Relaxed crystal structures

Y2Co2Ge2C (C2/m), relaxed in r2SCAN:
{"group": "C2/m", "cell": {"a": 10.728, "b": 3.926, "c": 6.833, "beta": 128.71}, "sites": [["Y", "4i", 0.4411, 0, 0.7069], ["Co", "4i", 0.1918, 0, 0.0831], ["Ge", "4i", 0.1624, 0, 0.7061], ["C", "2a", 0, 0, 0]]}

Co2CuGe2 (Pnma), relaxed in r2SCAN:
{"group": "Pnma", "cell": {"a": 6.573, "b": 5.019, "c": 7.765}, "sites": [["Co", "8d", 0.2417, -0.0008, 0.1174], ["Cu", "4c", 0.9085, 0.25, 0.1379], ["Ge", "4c", 0.5491, 0.25, 0.0779], ["Ge", "4c", 0.5964, 0.25, 0.6417]]}
